Relaxed structures from a DFT study of S on C's site at the Si core of the basal 30° Shockley partial in SiC (P63mc)

They can include metastable forms and reference structures, such as a clean host or a free molecule. Learned potentials proposed many of the starting structures, and made any amorphous part.

The defect in the dipole's cell (C447SSi448, charge +2), relaxed in r2SCAN:
896
Lattice="19.1785 -20.1684 -0.681 18.2296 20.1684 0.7312 0 0 12.3107" pbc="T T T"
Si 11.867 0.264 0.046
Si 20.801 -2.196 0.132
C 15.392 -0.33 0.086
C 17.273 -17.956 0.194
Si 20.838 -17.333 0.197
C 20.887 -15.443 0.25
C 20.893 -5.354 0.242
Si 19.096 -4.73 0.229
C 19.046 -2.834 0.157
C 24.404 -2.805 0.197
Si 15.485 -2.218 0.193
C 15.554 -15.432 0.286
Si 19.115 -14.809 0.261
C 19.14 -12.913 0.291
C 24.5 -12.93 0.315
Si 15.585 -12.285 0.325
Si 20.924 -12.293 0.292
C 15.592 -10.403 0.325
C 20.93 -10.399 0.303
Si 17.367 -9.772 0.302
Si 22.71 -9.77 0.324
C 17.36 -7.879 0.284
C 22.704 -7.863 0.318
Si 15.579 -7.26 0.298
Si 20.911 -7.248 0.284
C 15.56 -5.375 0.271
Si 13.778 -4.755 0.311
Si 24.455 -4.714 0.284
C 13.739 -2.863 0.275
Si 10.248 -2.318 0.337
C 13.806 -12.901 0.364
C 10.257 -10.389 0.426
C 26.287 -10.41 0.387
Si 12.036 -9.772 0.375
C 12.033 -7.891 0.356
Si 10.252 -7.283 0.417
Si 26.276 -7.268 0.407
C 10.249 -5.413 0.421
C 26.269 -5.335 0.378
Si 26.078 -2.051 0.412
Si 28.073 -9.79 0.456
C 28.068 -7.87 0.482
Si 8.479 -4.784 0.496
C 8.486 -2.906 0.536
C 31.682 -5.357 0.601
Si 29.916 -4.722 0.562
Si 8.667 0.246 0.592
C 3.222 -2.845 0.667
C 29.993 -2.813 0.653
Si 5 -2.222 0.651
Si 31.817 -2.185 0.721
C 5.074 -0.328 0.75
C 31.898 -0.293 0.847
Si 3.328 0.312 0.779
Si 35.432 0.324 0.842
Si 30.176 0.374 0.937
C 3.426 2.202 0.875
Si 7.051 2.784 0.939
C 8.848 2.114 0.99
C 30.211 2.254 1.03
Si 33.747 2.851 0.964
C 7.09 4.683 0.997
Si 5.303 5.333 0.965
Si 7.111 7.849 1.042
Si 28.486 2.982 1.143
Si 10.698 5.291 1.123
Si 32.021 5.381 1.07
C 10.691 7.208 1.125
C 28.492 4.83 1.161
Si 26.711 5.428 1.238
C 26.709 7.3 1.23
Si 12.474 7.845 1.208
Si 28.488 7.91 1.171
C 12.467 9.749 1.219
Si 24.927 10.402 1.227
C 24.929 12.281 1.223
C 24.995 2.265 1.314
C 12.497 4.682 1.258
C 23.181 4.757 1.32
Si 16.075 5.349 1.327
Si 21.4 5.378 1.341
C 16.053 7.245 1.284
C 21.384 7.266 1.308
Si 17.828 7.876 1.304
Si 23.153 7.901 1.283
C 17.819 9.765 1.293
C 23.15 9.777 1.265
Si 14.253 10.383 1.263
Si 19.598 10.399 1.292
C 14.258 12.287 1.284
C 19.605 12.292 1.3
Si 12.484 12.91 1.254
Si 17.832 12.913 1.31
Si 23.16 12.91 1.27
C 17.856 14.804 1.342
C 23.175 14.792 1.301
Si 16.09 15.436 1.343
Si 21.413 15.431 1.338
Si 25.053 0.387 1.448
C 14.339 2.189 1.421
C 19.704 2.217 1.425
Si 12.522 2.784 1.354
Si 17.912 2.839 1.425
Si 23.214 2.877 1.369
C 17.865 4.727 1.357
C 16.14 17.333 1.406
Si 17.933 17.964 1.42
C 23.336 -0.293 1.524
Si 19.796 0.325 1.532
C 18.007 19.859 1.498
C 18.054 -0.321 1.573
Si 14.448 0.298 1.599
C 19.933 -17.959 1.722
Si 18.172 -17.327 1.741
C 16.389 -2.846 1.731
C 21.713 -2.824 1.697
Si 18.14 -2.209 1.684
Si 23.461 -2.176 1.708
C 12.661 -0.352 1.694
C 18.216 -15.439 1.794
Si 16.449 -14.802 1.825
Si 21.793 -14.818 1.798
C 21.817 -12.918 1.829
Si 18.251 -12.29 1.835
C 18.259 -10.402 1.84
Si 20.035 -9.771 1.839
C 14.693 -7.88 1.846
C 20.028 -7.873 1.824
Si 18.243 -7.254 1.816
C 18.222 -5.365 1.779
C 23.578 -5.339 1.822
Si 16.435 -4.739 1.792
Si 21.769 -4.722 1.777
C 27.204 -2.723 1.833
Si 12.825 -2.234 1.807
C 16.471 -12.912 1.855
Si 12.925 -12.271 1.914
Si 23.604 -12.302 1.851
C 12.927 -10.396 1.906
C 23.607 -10.401 1.87
Si 14.701 -9.77 1.867
Si 25.389 -9.779 1.919
C 25.38 -7.863 1.93
Si 12.911 -7.265 1.883
Si 23.589 -7.242 1.864
C 12.893 -5.379 1.867
Si 11.112 -4.757 1.943
Si 27.195 -4.674 1.917
Si 9.364 -9.771 1.974
C 9.362 -7.897 1.962
Si 7.59 -7.274 2.022
Si 28.97 -7.239 2.04
C 7.598 -5.4 2.045
C 11.065 -2.832 1.951
C 28.977 -5.318 2.057
Si 5.84 -4.749 2.106
Si 7.666 -2.259 2.117
Si 32.596 -4.729 2.17
C 5.877 -2.856 2.164
C 32.655 -2.829 2.249
Si 2.353 -2.209 2.218
Si 29.07 -2.142 2.171
C 7.827 -0.368 2.196
Si 34.455 -2.199 2.278
C 2.422 -0.314 2.295
Si 0.673 0.32 2.319
Si 6.027 0.286 2.278
C 34.531 -0.305 2.371
Si 32.782 0.338 2.414
Si 27.639 0.558 2.356
C 6.126 2.174 2.446
Si 4.345 2.817 2.431
C 29.281 -0.285 2.46
C 32.851 2.223 2.5
C 4.394 4.712 2.488
Si 9.78 2.724 2.62
Si 31.103 2.874 2.573
C 9.791 4.644 2.626
C 31.128 4.755 2.616
Si 8.001 5.303 2.56
C 8.008 7.218 2.586
C 27.62 2.372 2.703
Si 29.373 5.425 2.694
C 29.377 7.298 2.702
Si 9.794 7.84 2.655
C 9.788 9.75 2.683
Si 11.572 10.383 2.748
Si 25.852 2.932 2.824
C 25.828 4.797 2.795
Si 13.395 5.326 2.8
Si 24.052 5.404 2.843
C 13.376 7.229 2.761
C 18.721 7.256 2.85
C 24.043 7.285 2.819
Si 15.155 7.863 2.811
Si 20.493 7.887 2.845
Si 25.817 7.909 2.775
C 15.145 9.758 2.808
C 20.486 9.771 2.829
C 25.815 9.779 2.758
Si 16.929 10.392 2.83
Si 22.263 10.404 2.809
C 11.571 12.297 2.775
C 16.935 12.29 2.844
C 22.269 12.291 2.811
Si 15.16 12.91 2.834
Si 20.498 12.915 2.84
C 11.606 2.135 2.896
C 22.352 2.234 2.926
Si 15.236 2.824 2.949
Si 20.569 2.853 2.95
C 15.191 4.713 2.867
C 20.526 4.738 2.892
Si 18.742 5.363 2.889
C 15.184 14.805 2.866
C 20.519 14.801 2.871
Si 18.755 15.435 2.89
C 18.799 17.329 2.949
C 26.053 -0.249 2.982
Si 22.43 0.345 3.044
C 17.036 2.206 2.973
C 15.4 -0.334 3.13
C 20.692 -0.31 3.09
Si 17.142 0.312 3.086
C 19.041 -2.834 3.238
Si 20.795 -2.196 3.214
C 17.273 -17.955 3.272
Si 20.839 -17.333 3.273
C 20.888 -15.443 3.327
Si 19.115 -14.809 3.338
C 15.561 -5.376 3.345
C 20.891 -5.356 3.321
Si 19.095 -4.73 3.308
C 13.74 -2.867 3.332
C 24.442 -2.788 3.261
Si 15.485 -2.222 3.257
Si 26.227 -2.116 3.305
Si 11.79 0.254 3.295
C 15.554 -15.432 3.364
C 13.807 -12.901 3.442
C 19.14 -12.914 3.369
C 24.499 -12.926 3.392
Si 15.586 -12.285 3.401
Si 20.924 -12.293 3.369
C 15.592 -10.403 3.4
C 20.93 -10.4 3.38
Si 17.367 -9.772 3.379
Si 22.709 -9.771 3.403
C 12.033 -7.891 3.433
C 17.36 -7.879 3.36
C 22.701 -7.866 3.397
Si 15.579 -7.261 3.375
Si 20.911 -7.249 3.362
C 26.279 -5.304 3.436
Si 13.779 -4.757 3.384
Si 24.471 -4.696 3.358
C 10.257 -10.387 3.505
C 26.288 -10.409 3.465
Si 12.036 -9.771 3.451
Si 28.071 -9.778 3.531
Si 10.252 -7.285 3.485
Si 26.283 -7.225 3.474
C 10.247 -5.415 3.492
C 28.066 -7.858 3.557
Si 8.476 -4.79 3.585
Si 29.902 -4.703 3.637
C 8.474 -2.917 3.647
Si 10.228 -2.317 3.598
C 31.674 -5.351 3.68
C 3.223 -2.844 3.739
C 29.941 -2.803 3.706
Si 5.002 -2.222 3.72
Si 31.763 -2.183 3.786
C 5.084 -0.327 3.793
Si 3.332 0.311 3.836
Si 8.593 0.261 3.841
C 31.866 -0.291 3.938
Si 35.434 0.324 3.921
C 3.429 2.201 3.949
Si 30.115 0.362 4.014
Si 7.036 2.799 4.024
Si 33.748 2.852 4.042
Si 5.3 5.338 4.043
C 8.812 2.137 4.086
C 30.207 2.244 4.111
C 7.082 4.693 4.076
Si 32.022 5.381 4.148
Si 7.111 7.851 4.12
C 10.217 -0.507 4.16
Si 28.478 2.937 4.227
C 28.487 4.806 4.243
Si 10.7 5.292 4.197
C 10.691 7.209 4.202
Si 28.487 7.912 4.249
C 12.503 4.687 4.33
Si 26.713 5.425 4.316
C 26.71 7.299 4.308
Si 12.474 7.847 4.284
C 12.466 9.752 4.296
C 23.15 9.778 4.342
Si 14.252 10.386 4.341
Si 24.927 10.403 4.304
C 24.93 12.283 4.299
Si 12.477 12.917 4.33
Si 23.16 12.91 4.345
C 24.995 2.267 4.382
Si 12.536 2.794 4.425
Si 23.217 2.876 4.442
C 17.863 4.726 4.435
C 23.181 4.758 4.396
Si 16.074 5.348 4.405
Si 21.401 5.378 4.418
C 16.052 7.245 4.362
C 21.384 7.267 4.386
Si 17.828 7.876 4.382
Si 23.153 7.902 4.36
C 17.819 9.765 4.371
Si 19.598 10.399 4.37
C 14.254 12.29 4.362
C 19.605 12.292 4.378
Si 17.832 12.913 4.388
C 17.856 14.804 4.42
C 23.175 14.792 4.374
Si 16.09 15.436 4.422
Si 21.413 15.431 4.413
Si 25.099 0.382 4.486
C 14.356 2.191 4.494
C 19.7 2.217 4.503
Si 17.909 2.838 4.503
C 16.142 17.332 4.486
Si 17.934 17.964 4.5
C 23.355 -0.285 4.579
Si 19.783 0.325 4.61
C 18.008 19.859 4.578
C 18.034 -0.32 4.653
Si 14.533 0.298 4.662
C 19.936 -17.96 4.799
Si 18.173 -17.327 4.819
C 16.376 -2.843 4.81
C 21.724 -2.82 4.766
Si 18.13 -2.208 4.762
Si 23.485 -2.169 4.753
C 12.846 -0.367 4.75
C 18.217 -15.439 4.872
Si 16.45 -14.802 4.902
Si 21.79 -14.813 4.876
C 16.47 -12.91 4.933
C 21.817 -12.915 4.907
Si 18.251 -12.29 4.912
Si 23.605 -12.3 4.929
C 18.258 -10.402 4.917
C 23.608 -10.399 4.948
Si 14.706 -9.775 4.944
Si 20.035 -9.771 4.916
C 14.705 -7.893 4.924
C 20.026 -7.873 4.902
Si 18.24 -7.254 4.894
Si 23.592 -7.238 4.937
C 12.927 -5.418 4.944
C 18.218 -5.365 4.857
C 23.578 -5.337 4.893
Si 16.429 -4.738 4.87
Si 21.773 -4.719 4.85
C 27.201 -2.735 4.888
Si 12.87 -2.261 4.881
Si 12.925 -12.269 4.99
C 12.928 -10.394 4.984
Si 25.391 -9.77 4.992
C 9.365 -7.889 5.04
C 25.385 -7.852 4.998
Si 12.928 -7.285 4.961
Si 11.152 -4.837 5.018
Si 27.19 -4.668 4.983
C 11.166 -3.008 5.02
Si 9.366 -9.767 5.052
Si 7.588 -7.276 5.101
Si 28.968 -7.233 5.115
C 7.59 -5.405 5.125
C 28.973 -5.322 5.135
Si 5.83 -4.755 5.184
Si 32.591 -4.726 5.242
C 5.844 -2.87 5.244
Si 7.602 -2.251 5.199
Si 29.03 -2.143 5.232
C 32.641 -2.828 5.312
Si 2.361 -2.209 5.295
Si 34.445 -2.199 5.348
C 7.615 -0.358 5.296
C 2.441 -0.313 5.372
C 34.531 -0.305 5.444
Si 0.682 0.318 5.396
Si 5.93 0.302 5.369
C 29.163 -0.261 5.518
Si 32.784 0.336 5.476
C 6.101 2.188 5.526
Si 4.335 2.83 5.511
C 32.851 2.223 5.575
Si 31.103 2.871 5.641
C 4.388 4.719 5.566
Si 8.003 5.304 5.637
Si 9.799 2.737 5.687
C 9.797 4.651 5.703
C 31.128 4.755 5.691
C 8.009 7.218 5.663
Si 9.794 7.842 5.731
C 27.59 2.377 5.775
Si 29.374 5.428 5.762
C 13.374 7.228 5.84
C 29.377 7.3 5.777
C 9.788 9.753 5.759
C 25.816 9.781 5.835
Si 11.571 10.386 5.825
C 10.244 -0.516 5.899
Si 25.836 2.943 5.89
C 15.189 4.713 5.948
C 25.821 4.804 5.873
Si 13.392 5.323 5.88
Si 24.049 5.409 5.919
C 18.721 7.256 5.927
C 24.042 7.288 5.897
Si 15.154 7.863 5.889
Si 20.493 7.887 5.923
Si 25.817 7.91 5.852
C 15.144 9.758 5.885
C 20.487 9.772 5.907
Si 16.928 10.393 5.907
Si 22.263 10.405 5.887
C 11.57 12.299 5.853
C 16.933 12.29 5.921
C 22.27 12.293 5.889
Si 15.158 12.912 5.91
Si 20.499 12.916 5.917
C 15.181 14.806 5.943
C 20.521 14.802 5.949
C 25.943 -0.277 6.029
C 11.637 2.153 5.955
C 22.354 2.235 6.001
Si 15.232 2.823 6.03
Si 20.57 2.853 6.026
C 20.526 4.738 5.968
Si 18.743 5.363 5.966
Si 18.756 15.436 5.968
C 18.804 17.33 6.027
Si 22.436 0.346 6.101
Si 27.59 0.562 6.127
C 17.033 2.207 6.056
C 15.392 -0.33 6.242
C 20.696 -0.31 6.159
Si 11.867 0.264 6.202
Si 17.138 0.313 6.185
C 17.273 -17.955 6.348
C 19.04 -2.835 6.31
C 24.42 -2.799 6.331
Si 15.485 -2.218 6.348
Si 20.794 -2.197 6.278
Si 26.187 -2.127 6.301
Si 20.838 -17.333 6.352
C 15.554 -15.432 6.441
C 20.888 -15.442 6.405
Si 19.115 -14.808 6.416
C 19.14 -12.913 6.446
Si 20.924 -12.293 6.447
C 17.36 -7.879 6.44
Si 20.911 -7.249 6.438
C 15.56 -5.375 6.427
C 20.892 -5.356 6.395
Si 19.095 -4.73 6.383
Si 24.464 -4.702 6.429
C 13.739 -2.862 6.431
C 13.806 -12.901 6.519
C 24.501 -12.929 6.47
Si 15.585 -12.285 6.48
C 15.592 -10.402 6.48
C 20.93 -10.399 6.458
C 26.288 -10.408 6.539
Si 12.036 -9.771 6.531
Si 17.367 -9.772 6.457
Si 22.709 -9.77 6.478
C 12.033 -7.891 6.511
C 22.702 -7.865 6.471
Si 15.579 -7.26 6.454
Si 26.282 -7.225 6.544
C 26.275 -5.303 6.514
Si 13.778 -4.755 6.467
Si 10.249 -2.318 6.492
C 10.257 -10.389 6.582
Si 28.071 -9.778 6.607
C 28.066 -7.857 6.635
Si 10.252 -7.284 6.572
C 10.249 -5.413 6.577
Si 8.479 -4.784 6.651
Si 29.902 -4.701 6.702
C 8.486 -2.906 6.691
Si 8.667 0.246 6.747
C 31.674 -5.351 6.757
C 3.222 -2.845 6.823
C 29.94 -2.8 6.772
Si 5.001 -2.222 6.807
Si 31.765 -2.187 6.85
C 5.075 -0.328 6.905
Si 3.328 0.312 6.934
C 31.882 -0.295 6.997
Si 35.431 0.325 6.994
C 3.426 2.202 7.03
Si 30.15 0.354 7.065
C 8.848 2.114 7.145
Si 7.051 2.784 7.094
Si 33.747 2.851 7.117
Si 5.303 5.333 7.12
C 30.202 2.246 7.181
C 7.09 4.683 7.152
Si 32.021 5.381 7.224
Si 7.112 7.851 7.196
Si 28.482 2.983 7.293
C 28.49 4.831 7.317
Si 10.698 5.292 7.277
C 10.691 7.209 7.279
Si 28.488 7.91 7.327
C 12.497 4.683 7.414
Si 26.709 5.428 7.393
C 16.053 7.246 7.439
C 26.708 7.3 7.386
Si 12.474 7.848 7.362
Si 23.153 7.901 7.438
C 12.465 9.752 7.372
C 17.819 9.765 7.448
C 23.15 9.778 7.421
Si 14.251 10.386 7.418
Si 19.598 10.4 7.448
Si 24.927 10.402 7.382
C 14.254 12.29 7.439
C 24.929 12.281 7.378
Si 12.477 12.918 7.405
Si 23.16 12.91 7.425
Si 25.041 0.392 7.549
C 24.991 2.27 7.458
Si 12.522 2.784 7.509
Si 23.212 2.879 7.52
C 17.865 4.727 7.513
C 23.179 4.759 7.474
Si 16.075 5.349 7.482
Si 21.399 5.379 7.496
C 21.383 7.267 7.464
Si 17.828 7.876 7.459
C 19.605 12.292 7.455
Si 17.832 12.914 7.464
C 17.856 14.804 7.497
C 23.175 14.792 7.457
Si 16.089 15.437 7.497
Si 21.413 15.431 7.494
C 14.339 2.189 7.577
C 19.704 2.218 7.58
Si 17.913 2.839 7.58
C 16.14 17.333 7.558
Si 17.932 17.964 7.574
C 18.054 -0.321 7.728
C 23.327 -0.291 7.667
Si 19.795 0.325 7.686
C 18.007 19.859 7.652
C 21.705 -2.825 7.841
Si 18.14 -2.209 7.839
Si 23.446 -2.172 7.804
C 12.661 -0.352 7.849
Si 14.448 0.298 7.755
C 19.933 -17.959 7.877
Si 18.172 -17.326 7.896
C 18.216 -15.438 7.949
C 18.222 -5.365 7.935
Si 16.435 -4.739 7.947
Si 21.767 -4.723 7.927
C 16.389 -2.846 7.887
C 27.2 -2.723 7.94
Si 16.449 -14.802 7.979
Si 21.793 -14.818 7.953
C 16.471 -12.911 8.01
C 21.817 -12.918 7.984
Si 18.252 -12.29 7.99
Si 23.604 -12.302 8.006
C 18.259 -10.401 7.995
C 23.606 -10.401 8.024
Si 14.701 -9.77 8.022
Si 20.035 -9.771 7.993
C 14.693 -7.88 8.002
C 20.028 -7.873 7.98
Si 12.911 -7.265 8.038
Si 18.243 -7.254 7.971
Si 23.588 -7.243 8.013
C 12.893 -5.379 8.022
C 23.576 -5.34 7.971
Si 27.19 -4.671 8.048
Si 12.825 -2.234 7.963
Si 12.924 -12.271 8.069
C 12.927 -10.396 8.061
Si 9.364 -9.771 8.13
Si 25.389 -9.779 8.065
C 9.362 -7.898 8.117
C 25.38 -7.862 8.067
Si 11.112 -4.757 8.099
C 11.066 -2.832 8.106
Si 7.59 -7.274 8.177
Si 28.969 -7.235 8.19
C 7.598 -5.4 8.201
C 28.974 -5.312 8.213
Si 5.84 -4.749 8.261
Si 32.593 -4.727 8.316
C 5.877 -2.856 8.32
Si 7.666 -2.259 8.273
Si 29.063 -2.14 8.302
C 32.647 -2.828 8.381
Si 2.353 -2.209 8.373
Si 34.451 -2.199 8.422
C 7.827 -0.368 8.351
Si 6.027 0.286 8.433
C 2.422 -0.314 8.45
C 34.527 -0.305 8.522
Si 0.673 0.32 8.473
Si 27.635 0.567 8.482
C 29.269 -0.285 8.618
Si 32.777 0.339 8.555
C 6.126 2.174 8.601
Si 4.345 2.818 8.586
C 4.394 4.712 8.643
C 32.848 2.224 8.651
Si 31.101 2.874 8.717
Si 8.001 5.303 8.715
C 8.008 7.218 8.74
Si 9.78 2.724 8.775
C 9.791 4.644 8.781
C 31.127 4.755 8.768
Si 29.372 5.425 8.848
Si 9.794 7.84 8.808
C 9.788 9.75 8.835
C 27.616 2.372 8.857
C 13.376 7.229 8.915
C 29.376 7.298 8.858
Si 25.817 7.909 8.931
C 25.815 9.779 8.913
Si 11.572 10.384 8.902
C 11.57 12.299 8.93
Si 25.848 2.929 8.973
C 15.191 4.713 9.022
C 20.526 4.738 9.047
C 25.826 4.794 8.95
Si 13.395 5.326 8.954
Si 18.742 5.363 9.044
Si 24.051 5.404 8.997
C 18.721 7.256 9.005
C 24.043 7.284 8.975
Si 15.155 7.863 8.966
Si 20.493 7.887 9.001
C 15.145 9.758 8.962
C 20.486 9.771 8.985
Si 16.928 10.393 8.984
Si 22.263 10.404 8.964
C 16.934 12.29 8.999
C 22.269 12.291 8.967
Si 15.159 12.911 8.987
Si 20.498 12.915 8.995
C 15.182 14.806 9.021
C 20.519 14.801 9.027
Si 18.754 15.435 9.045
C 26.02 -0.203 9.105
C 11.606 2.135 9.051
C 17.036 2.206 9.129
C 22.355 2.234 9.081
Si 15.236 2.824 9.104
Si 20.57 2.853 9.105
C 18.799 17.329 9.103
Si 26.048 -2.022 9.153
C 20.694 -0.31 9.245
Si 17.143 0.312 9.242
Si 22.43 0.345 9.192
C 15.401 -0.334 9.286
C 17.272 -17.955 9.425
Si 20.839 -17.334 9.428
C 19.043 -2.834 9.394
C 24.399 -2.793 9.392
Si 15.486 -2.222 9.413
Si 20.797 -2.195 9.365
C 15.554 -15.432 9.518
C 20.888 -15.443 9.483
Si 19.115 -14.809 9.493
C 19.14 -12.914 9.524
C 24.498 -12.927 9.547
Si 20.924 -12.293 9.524
C 20.93 -10.399 9.536
Si 17.367 -9.772 9.534
C 17.361 -7.879 9.516
Si 15.579 -7.261 9.531
Si 20.911 -7.249 9.517
C 15.561 -5.376 9.501
C 20.892 -5.354 9.476
Si 13.779 -4.757 9.539
Si 19.095 -4.73 9.463
Si 24.46 -4.71 9.504
C 13.74 -2.867 9.488
Si 11.79 0.254 9.45
C 13.807 -12.901 9.596
Si 15.586 -12.285 9.556
C 15.592 -10.403 9.555
C 26.287 -10.41 9.617
Si 12.036 -9.772 9.607
Si 22.71 -9.771 9.557
C 12.033 -7.892 9.589
C 22.703 -7.865 9.551
Si 10.252 -7.285 9.641
Si 26.274 -7.266 9.61
C 10.247 -5.415 9.647
C 26.273 -5.332 9.578
C 10.256 -10.388 9.66
Si 28.072 -9.789 9.683
C 28.067 -7.867 9.71
Si 8.476 -4.79 9.74
C 31.678 -5.354 9.835
Si 29.911 -4.715 9.781
C 8.474 -2.917 9.802
Si 10.228 -2.317 9.753
C 3.222 -2.844 9.894
C 29.966 -2.802 9.857
Si 5.002 -2.222 9.876
Si 31.801 -2.181 9.922
C 5.084 -0.327 9.948
Si 3.332 0.311 9.991
Si 8.593 0.261 9.997
C 31.871 -0.288 10.089
Si 35.433 0.325 10.072
Si 30.128 0.386 10.147
C 3.429 2.201 10.105
C 8.812 2.138 10.241
Si 7.036 2.799 10.179
Si 33.747 2.852 10.194
C 7.082 4.693 10.231
Si 5.3 5.338 10.199
C 10.217 -0.507 10.315
C 30.209 2.254 10.262
Si 32.022 5.381 10.301
Si 7.11 7.849 10.274
Si 28.476 2.936 10.38
C 28.485 4.804 10.398
Si 10.7 5.291 10.352
C 10.691 7.208 10.356
Si 12.475 7.845 10.438
Si 28.487 7.912 10.405
C 12.467 9.749 10.449
C 24.998 2.263 10.542
C 12.503 4.687 10.485
Si 26.712 5.422 10.471
C 16.052 7.245 10.517
C 21.384 7.266 10.541
C 26.709 7.296 10.463
Si 17.828 7.876 10.537
Si 23.153 7.901 10.516
C 17.819 9.765 10.526
C 23.15 9.778 10.498
Si 14.253 10.384 10.495
Si 19.598 10.399 10.525
Si 24.927 10.403 10.459
C 14.257 12.289 10.516
C 19.605 12.292 10.533
C 24.93 12.283 10.455
Si 12.482 12.912 10.482
Si 17.832 12.914 10.542
Si 23.16 12.91 10.501
C 23.175 14.793 10.529
Si 25.089 0.384 10.649
C 14.356 2.191 10.649
Si 12.536 2.794 10.58
Si 23.218 2.874 10.599
C 17.863 4.725 10.591
C 23.182 4.756 10.552
Si 16.074 5.348 10.56
Si 21.401 5.377 10.573
C 17.856 14.804 10.575
Si 16.09 15.436 10.574
Si 21.413 15.432 10.569
C 16.14 17.333 10.635
C 23.355 -0.286 10.738
C 19.702 2.216 10.659
Si 17.91 2.837 10.659
Si 17.933 17.964 10.652
C 18.007 19.859 10.732
C 18.037 -0.32 10.809
Si 14.533 0.298 10.817
Si 19.787 0.324 10.767
C 21.727 -2.82 10.923
Si 18.133 -2.208 10.918
Si 23.477 -2.16 10.913
C 12.846 -0.367 10.906
C 19.935 -17.96 10.954
Si 18.173 -17.328 10.973
C 18.216 -15.439 11.027
Si 21.789 -14.814 11.032
Si 18.241 -7.254 11.049
C 18.219 -5.364 11.013
C 23.58 -5.333 11.048
Si 16.43 -4.737 11.026
Si 21.77 -4.719 11.006
C 16.379 -2.842 10.966
S 27.215 -2.713 11.021
Si 12.871 -2.261 11.036
Si 16.449 -14.802 11.058
C 16.47 -12.911 11.088
C 21.816 -12.916 11.062
Si 12.925 -12.27 11.146
Si 18.251 -12.29 11.068
Si 23.604 -12.302 11.085
C 12.928 -10.395 11.139
C 18.258 -10.401 11.073
C 23.607 -10.401 11.103
Si 14.706 -9.775 11.1
Si 20.035 -9.771 11.071
Si 25.389 -9.781 11.148
C 14.704 -7.893 11.079
C 20.027 -7.872 11.058
Si 12.928 -7.285 11.116
Si 23.59 -7.243 11.093
C 12.927 -5.418 11.099
Si 27.191 -4.952 11.149
Si 9.365 -9.768 11.208
C 9.365 -7.89 11.195
C 25.384 -7.861 11.154
Si 11.152 -4.837 11.173
C 11.166 -3.008 11.175
Si 7.588 -7.276 11.256
Si 28.985 -7.28 11.271
C 7.59 -5.405 11.281
C 28.995 -5.356 11.291
Si 5.83 -4.755 11.339
Si 32.597 -4.728 11.397
C 5.844 -2.87 11.399
Si 7.602 -2.251 11.355
Si 29.333 -2.057 11.442
C 32.651 -2.827 11.467
Si 2.36 -2.209 11.45
Si 34.456 -2.199 11.503
C 7.615 -0.358 11.451
C 2.441 -0.313 11.526
Si 5.93 0.302 11.525
C 34.535 -0.305 11.599
Si 0.681 0.318 11.55
Si 32.791 0.34 11.63
C 29.209 -0.231 11.686
C 6.101 2.188 11.681
C 32.852 2.224 11.73
Si 4.335 2.829 11.666
C 4.388 4.719 11.722
Si 9.799 2.737 11.842
Si 31.106 2.876 11.796
C 31.128 4.756 11.846
Si 8.003 5.304 11.792
C 8.008 7.218 11.819
C 27.596 2.366 11.933
C 9.797 4.651 11.858
Si 29.374 5.427 11.917
C 29.377 7.299 11.932
Si 9.794 7.837 11.887
C 9.789 9.749 11.914
C 25.823 4.798 12.03
Si 13.393 5.322 12.036
C 13.374 7.227 11.995
Si 15.155 7.862 12.044
Si 25.817 7.909 12.008
C 15.145 9.757 12.04
C 25.816 9.781 11.99
Si 11.577 10.374 11.98
Si 22.263 10.405 12.042
C 11.582 12.286 12.008
C 22.27 12.292 12.044
C 10.243 -0.516 12.054
C 11.637 2.154 12.111
Si 25.839 2.937 12.052
C 15.189 4.712 12.103
C 20.528 4.737 12.124
Si 18.743 5.363 12.121
Si 24.05 5.406 12.075
C 18.721 7.256 12.082
C 24.043 7.286 12.052
Si 20.493 7.887 12.078
C 20.487 9.771 12.062
Si 16.928 10.392 12.062
C 16.934 12.29 12.076
Si 15.16 12.91 12.066
Si 20.499 12.916 12.073
C 15.184 14.805 12.098
C 20.52 14.802 12.104
Si 18.756 15.436 12.123
C 25.947 -0.269 12.203
C 17.034 2.207 12.211
C 22.358 2.233 12.159
Si 15.232 2.823 12.185
Si 20.571 2.852 12.182
C 18.802 17.331 12.181
C 20.702 -0.311 12.318
Si 17.139 0.313 12.34
Si 22.442 0.345 12.268
Si 27.603 0.559 12.312
